Relaxed surfaces of Ga4SiTe4 (I-4)

Miller indices refer to the conventional cell with roughly a = 9.3 Å, c = 5.9 Å. A slab's termination, or an adsorbate's site, needn't be the most stable one. Unless it was free, the lattice is the bulk crystal's, which may come from another functional.

A (110) slab (8 Ga, 2 Si and 8 Te atoms), relaxed in r2SCAN:
18
Lattice="5.9557 0 0 2.9778 6.6242 0 0 0 26.2469" pbc="T T F"
Te 2.916 5.313 7.012
Te 5.947 2.669 8.3
Ga 1.292 0.369 8.353
Ga 7.462 4.738 9.137
Si 6.06 6.572 9.848
Ga 4.405 1.886 10.369
Te 2.96 3.932 11.252
Ga 4.603 5.997 11.694
Te 6.049 1.432 12.447
Te 6.049 5.193 13.8
Ga 4.603 0.627 14.553
Te 2.96 2.692 14.995
Ga 4.405 4.738 15.877
Si 0.104 0.053 16.399
Ga 1.506 1.887 17.11
Te 5.947 3.955 17.947
Ga 7.248 6.255 17.894
Te 2.916 1.312 19.235

A (101) slab (12 Ga, 3 Si and 12 Te atoms), relaxed in r2SCAN with the first 11 atoms held:
27
Lattice="7.2628 0 0 1.2209 7.1594 0 0 0 28.5093" pbc="T T F"
Te 3.577 0.695 11.327
Ga 4.929 5.322 12.156
Te 2.426 4.371 12.275
Te 7.367 1.244 13.283
Ga 1.047 5.851 14.016
Si 6.042 5.099 14.275
Ga 6.009 2.803 14.987
Te 3.534 1.826 15.188
Ga 4.919 6.419 15.94
Te 2.356 5.794 16.353
Ga 2.487 3.261 17.182
Te 4.69 6.805 6.868
Ga 5.64 0.015 7.903
Te 2.377 3.396 8.075
Ga 2.3 0.962 8.915
Si 1.355 7.138 9.437
Ga 1.239 4.765 9.941
Te 5.966 3.908 10.127
Ga 6.118 1.373 10.955
Te 7.24 2.325 17.33
Te 6.087 6.341 18.34
Ga 5.897 3.774 19.161
Si 3.604 3.016 19.301
Ga 3.173 0.678 19.685
Ga 2.179 4.466 20.542
Te 2.483 6.952 21.071
Te 7.143 3.761 21.432

A (310) slab (16 Ga, 4 Si and 16 Te atoms), relaxed in r2SCAN with the first 18 atoms held:
36
Lattice="5.9557 0 0 2.9778 14.8122 0 0 0 28.1071" pbc="T T F"
Te 3.024 14.33 11.368
Ga 4.547 12.144 11.535
Te 2.931 10.092 12.09
Ga 4.387 7.85 12.278
Si 2.978 5.925 12.572
Ga 4.387 4 12.867
Te 2.931 1.758 13.055
Ga 7.525 14.518 13.609
Te 6.002 12.332 13.777
Te 6.002 8.405 14.33
Ga 1.569 6.219 14.498
Te 5.909 4.167 15.052
Ga 1.409 1.925 15.24
Si 0 0 15.535
Ga 4.387 12.887 15.829
Te 2.931 10.645 16.017
Ga 4.547 8.593 16.572
Te 3.024 6.407 16.739
Te 3.158 13.776 7.311
Te 2.882 9.329 7.697
Ga 4.167 11.499 8.048
Ga 7.61 13.363 9.319
Si 5.945 11.721 9.624
Ga 7.444 9.821 9.842
Te 5.872 7.649 10.03
Te 5.757 3.54 10.659
Ga 1.202 5.604 11.059
Ga 4.18 0.321 17.048
Te 2.779 2.385 17.448
Te 5.872 13.088 18.077
Ga 7.444 10.916 18.265
Si 5.945 9.016 18.483
Ga 1.654 7.374 18.789
Ga 4.167 9.238 20.059
Te 2.882 11.408 20.41
Te 3.158 6.961 20.796

A (210) slab (20 Ga, 5 Si and 20 Te atoms), relaxed in r2SCAN:
45
Lattice="5.9557 0 0 0 20.9477 0 0 0 22.9333" pbc="T T F"
Te 3.332 14.537 6.602
Si 2.79 10.471 6.948
Te 2.898 2.145 7.08
Te 2.865 18.713 7.136
Te 3.006 6.324 7.166
Ga 4.112 12.331 7.667
Ga 4.087 8.684 7.826
Ga 4.132 16.629 7.79
Ga 4.282 4.097 7.882
Ga 1.698 10.505 9.122
Te 0.012 20.912 9.09
Ga 1.521 2.159 9.316
Te 0.16 12.702 9.336
Si 0.116 4.122 9.423
Ga 1.438 6.108 9.361
Te 0.136 16.604 9.519
Ga 1.693 18.859 9.465
Te 0.069 8.386 9.552
Ga 4.477 20.78 11.305
Ga 4.633 4.172 11.354
Te 3.007 14.695 11.371
Te 3.083 6.349 11.464
Te 3.083 10.409 11.47
Si 3.033 18.853 11.467
Te 3.007 2.063 11.563
Ga 4.633 12.586 11.579
Ga 4.477 16.926 11.628
Te 0.136 0.154 13.415
Te 0.069 8.372 13.381
Si 0.116 12.636 13.51
Ga 1.693 18.846 13.468
Te 0.16 4.056 13.597
Ga 1.438 10.65 13.573
Ga 1.521 14.599 13.617
Ga 1.698 6.253 13.812
Te 0.012 16.794 13.843
Ga 4.132 0.129 15.143
Ga 4.087 8.074 15.108
Ga 4.282 12.662 15.051
Ga 4.112 4.428 15.267
Te 3.006 10.434 15.768
Te 2.865 18.993 15.797
Te 2.898 14.613 15.854
Si 2.79 6.287 15.985
Te 3.332 2.221 16.332
